Relaxed surfaces of Co3P (Cmcm)

Miller indices refer to the conventional cell with roughly a = 3.6 Å, b = 13.9 Å, c = 3.6 Å. A slab's termination, or an adsorbate's site, needn't be the most stable one. Unless it was free, the lattice is the bulk crystal's, which may come from another functional.

A (010) slab (12 Co and 4 P atoms, net moment 12.3 μB), relaxed in r2SCAN with the first 7 atoms held:
16
Lattice="3.6127 0 0 0 3.6205 0 0 0 26.3901" pbc="T T F"
Co 0 0.905 10.913
Co 1.806 2.715 10.853
Co 1.806 0.905 12.514
Co 0 2.715 12.454
P 1.806 2.715 13.876
Co 1.806 0.905 15.119
Co 0 2.715 15.114
P 0 2.715 7.043
Co 0 0.905 8.218
Co 1.806 2.715 8.215
P 1.806 0.905 9.466
P 0 0.905 16.352
Co 1.806 0.905 17.752
Co 0 2.715 17.755
Co 1.806 2.715 19.302
Co 0 0.905 19.388

A (131) slab (30 Co and 10 P atoms, net moment 33.7 μB), relaxed in r2SCAN:
40
Lattice="5.1146 0 0 -1.2869 7.8648 0 0 0 25.1846" pbc="T T F"
P 0.658 4.086 7.534
Co 1.928 2.329 8.042
Co 4.47 2.354 7.98
Co 0.632 6.323 8.159
Co 3.207 0.345 8.292
Co 0.626 0.392 8.325
P 3.201 6.341 8.664
Co -0.656 4.597 9.235
Co 1.947 4.598 9.248
P 3.206 2.868 9.764
Co 1.913 1.018 10.181
Co 4.474 1.05 10.23
Co -0.632 6.834 10.48
Co 1.893 6.876 10.496
P 0.633 5.019 10.982
Co 1.918 3.309 11.476
Co 4.477 3.317 11.485
P 0.643 1.596 11.99
Co 0.636 7.648 12.419
Co 3.187 7.593 12.394
Co -0.635 5.642 12.791
Co 1.916 5.587 12.766
P 3.196 3.774 13.194
Co 1.921 2.061 13.708
Co 4.476 2.053 13.699
P 3.205 0.351 14.203
Co 0.659 6.359 14.688
Co 3.184 6.401 14.704
Co -0.635 4.32 14.955
Co 1.926 4.352 15.004
P 0.633 2.503 15.421
Co 1.891 0.773 15.936
Co 4.494 0.774 15.95
P -0.65 6.895 16.521
Co 0.632 5.026 16.892
Co 3.213 4.978 16.86
Co 1.92 6.912 17.026
Co 1.91 3.041 17.142
Co 4.484 3.016 17.205
P 3.18 1.284 17.651

A (130) slab (24 Co and 8 P atoms, net moment 22.8 μB), relaxed in r2SCAN:
32
Lattice="3.6205 0 0 0 8.7468 0 0 0 24.3341" pbc="T T F"
Co 2.715 7.293 7.193
Co 0.905 1.763 7.295
Co 2.715 4.983 7.553
P 0.905 8.434 7.847
P 2.715 2.75 7.974
Co 0.905 6.217 8.388
Co 2.715 0.655 8.601
Co 0.905 3.846 8.782
Co 2.715 5.127 9.863
Co 0.905 8.294 10.036
Co 2.715 2.741 10.259
P 0.905 6.205 10.692
P 2.715 0.52 10.798
Co 0.905 3.953 11.219
Co 2.715 7.176 11.46
Co 0.905 1.582 11.66
Co 2.715 2.895 12.674
Co 0.905 6.048 12.874
Co 2.715 0.523 13.116
P 0.905 3.956 13.536
P 2.715 7.018 13.642
Co 0.905 1.736 14.075
Co 2.715 4.93 14.298
Co 0.905 8.097 14.471
Co 2.715 0.631 15.552
Co 0.905 3.821 15.734
Co 2.715 7.006 15.946
P 0.905 1.726 16.36
P 2.715 4.789 16.487
Co 0.905 8.24 16.782
Co 2.715 2.714 17.039
Co 0.905 5.931 17.141

A (151) slab (36 Co and 12 P atoms, net moment 32.1 μB), relaxed in r2SCAN:
48
Lattice="5.1146 0 0 1.2649 9.3816 0 0 0 23.5741" pbc="T T F"
Co 3.12 0.667 7.046
P 5.746 8.215 6.955
Co 0.628 0.729 7.083
Co 1.907 6.412 7.146
Co 4.465 6.429 7.146
Co 4.515 2.729 7.242
P 0.627 4.614 7.159
Co 1.936 2.777 7.28
P 3.188 6.48 8.924
Co 1.908 8.359 8.854
Co 4.445 8.419 8.899
Co 1.893 1.039 9.046
Co 1.916 4.697 8.962
Co 4.481 4.71 8.96
Co 4.465 1.052 9.075
P 3.226 2.939 9.092
Co 1.922 2.947 10.844
P 0.645 4.735 10.757
Co 1.911 6.639 10.792
Co 4.469 6.592 10.76
P 0.644 1.165 10.948
Co 4.488 2.956 10.861
Co 5.74 8.636 10.893
Co 3.182 8.681 10.944
P 3.195 2.989 12.626
Co 1.922 4.854 12.63
Co 1.916 1.206 12.73
Co 4.465 1.197 12.713
Co 4.479 4.899 12.681
Co 3.192 6.896 12.782
Co 5.749 6.943 12.814
P 4.458 8.8 12.817
P 0.612 1.215 14.482
Co 1.945 3.114 14.528
Co 4.489 3.101 14.499
Co 3.187 8.838 14.613
Co 5.738 8.825 14.614
Co 5.773 5.116 14.675
Co 3.196 5.176 14.72
P 1.915 7.055 14.651
Co 1.902 1.376 16.294
Co 4.438 1.425 16.332
Co 3.196 7.123 16.428
Co 5.753 7.106 16.428
P 4.477 8.921 16.415
Co 3.211 3.424 16.491
Co 0.719 3.486 16.528
P 4.472 5.32 16.619

A (021) slab (24 Co and 8 P atoms, net moment 21.3 μB), relaxed in r2SCAN:
32
Lattice="3.6127 0 0 -1.8063 7.762 0 0 0 26.0036" pbc="T T F"
Co 1.806 7.133 7.156
Co 1.806 2.596 7.485
Co 0 5.756 7.933
P 0 1.499 7.964
P 1.806 4.56 8.391
Co 1.806 0.24 8.601
Co 0 3.46 8.968
Co 1.806 6.607 9.425
Co 0 1.17 10.209
Co 1.806 4.309 10.589
Co 0 7.514 10.96
P 0 3.211 11.159
P 1.806 6.248 11.642
Co 1.806 1.963 11.843
Co 0 5.148 12.195
Co 0 0.539 12.59
Co 0 2.839 13.414
Co 1.806 5.991 13.809
Co 1.806 1.414 14.161
P 0 4.891 14.362
P 0 0.166 14.845
Co 1.806 3.625 15.044
Co 0 6.83 15.414
Co 0 2.207 15.795
Co 0 4.533 16.578
Co 1.806 7.68 17.036
Co 1.806 3.137 17.402
P 0 6.58 17.612
P 0 1.879 18.04
Co 1.806 5.384 18.071
Co 1.806 0.781 18.519
Co 0 4.007 18.848

A (010) slab (48 Co and 16 P atoms, net moment 61.6 μB), relaxed in r2SCAN:
64
Lattice="7.2254 0 0 0 7.2409 0 0 0 27.7561" pbc="T T F"
Co 1.748 1.511 7.5
Co 1.747 3.748 7.501
Co 5.383 6.253 7.831
Co 1.819 6.252 7.875
P 3.628 0.556 8.027
P 7.135 0.571 8.045
P 3.625 4.706 8.033
P 7.139 4.692 8.056
Co 0.165 2.629 9.237
Co 3.387 2.63 9.287
Co 5.379 4.464 9.547
Co 5.38 0.8 9.553
Co 1.8 0.702 9.748
Co 1.801 4.56 9.746
Co 3.588 6.255 9.711
Co 7.192 6.256 9.665
Co 5.394 2.633 11.044
Co 1.786 2.632 11.148
Co 3.628 0.872 11.218
Co 7.165 0.878 11.179
Co 3.629 4.39 11.209
Co 7.164 4.383 11.167
Co 5.398 6.25 11.227
Co 1.776 6.251 11.345
P 3.584 2.629 12.604
P 7.204 2.63 12.59
P 3.598 6.258 12.601
P 7.19 6.257 12.591
Co 7.201 0.824 13.832
Co 1.782 2.63 13.844
Co 5.394 2.63 13.816
Co 3.589 4.442 13.827
Co 7.2 4.441 13.798
Co 5.394 6.254 13.849
Co 3.589 0.824 13.859
Co 1.782 6.254 13.877
P 1.779 0.824 15.085
P 5.399 0.825 15.071
P 1.793 4.439 15.085
P 5.385 4.438 15.074
Co 7.207 4.444 16.33
Co 3.584 4.445 16.449
Co 7.196 0.823 16.527
Co 1.818 2.576 16.496
Co 5.355 2.582 16.457
Co 1.818 6.312 16.508
Co 5.354 6.305 16.466
Co 3.588 0.822 16.631
Co 7.183 2.752 17.928
Co 7.182 6.135 17.929
Co 1.79 4.438 18.01
Co 5.394 4.439 17.965
Co 3.602 2.655 18.122
Co 3.604 6.232 18.128
Co 1.592 0.826 18.438
Co 5.596 0.824 18.389
P 1.848 2.884 19.631
P 5.354 2.898 19.648
P 1.842 6.004 19.619
P 5.358 5.989 19.643
Co 3.6 4.444 19.844
Co 7.164 4.444 19.801
Co 0.009 1.944 20.174
Co 0.01 6.947 20.175
